Relaxed point defects in Mn3ScN4 (Pm-3m)

Each is one defect in a periodic cell, named by the atoms that it adds and removes. Nearby atoms may have rearranged, and its site needn't be the most stable one. Unless it was free, the lattice is the bulk crystal's, which may come from another functional.

One N vacancy (Mn27N35Sc9, net moment 35.5 μB), relaxed in r2SCAN:
71
Lattice="0 -4.2966 -8.539 -8.5933 0 4.2695 -4.2966 8.5933 0" pbc="T T T"
N -2.148 -0.022 -8.527
Mn -4.329 -2.151 -6.412
N -2.217 -2.135 -6.401
N -4.323 -0.017 -6.403
Mn -2.164 -0.027 -6.4
Mn -4.305 2.136 -6.401
N -6.433 2.152 -6.408
Mn -6.461 4.298 -6.406
N -4.256 4.337 -6.405
Sc -8.584 -4.285 -4.26
Mn -6.446 -2.147 -4.334
Mn -2.148 -2.148 -4.269
Sc -8.583 -0.012 -4.262
Sc -4.308 -0.008 -4.257
N -2.148 -0.023 -4.267
N -8.596 2.149 -4.258
N -4.297 2.148 -4.269
Mn -2.149 2.133 -4.277
Mn -6.444 2.164 -4.262
Sc -8.604 4.307 -4.261
N -6.445 4.319 -4.272
Sc -4.285 4.305 -4.282
N -8.555 -2.149 -4.243
N -4.354 -2.148 -4.233
N -6.446 -0.039 -4.239
Mn -10.74 2.135 -4.236
N -10.742 4.339 -4.231
Mn -8.628 -2.15 -2.136
N -8.547 -0.059 -2.135
Mn -6.443 0.034 -2.135
N -4.337 -0.04 -2.134
Mn -2.132 -0.002 -2.133
N -10.737 2.079 -2.145
Mn -8.593 2.148 -2.135
N -2.16 2.145 -2.131
N -6.449 2.218 -2.125
Mn -4.288 2.161 -2.138
Mn -10.744 4.262 -2.134
Mn -6.429 4.323 -2.139
N -4.27 4.314 -2.136
N -8.639 4.356 -2.135
Mn -8.558 6.446 -2.133
N -6.376 6.431 -2.138
Mn -4.264 6.447 -2.127
N -8.536 -2.149 -0.037
Sc -8.582 -0.01 -0.008
N -6.444 -0.043 -0.039
Sc -4.306 -0.012 -0.009
N -2.148 0 0
N -8.59 2.148 -0.011
N -4.313 2.148 -0.016
Mn -2.162 2.146 0.005
Mn -6.447 2.162 -0.034
N -10.741 4.335 -0.031
Sc -8.604 4.308 -0.007
N -6.445 4.319 -0.012
Sc -4.297 4.297 0
N -8.632 6.446 -0.026
Mn -6.432 6.447 -0.005
N -4.281 6.445 0.016
Mn -10.741 6.443 0.064
N -8.564 -0.002 2.134
Mn -6.445 0 2.135
N -4.326 0.002 2.136
Mn -8.585 2.15 2.123
N -6.425 2.148 2.101
Mn -10.738 4.294 2.142
N -8.593 4.297 2.135
Mn -6.449 4.299 2.128
Mn -8.602 6.444 2.147
N -10.762 6.446 2.168
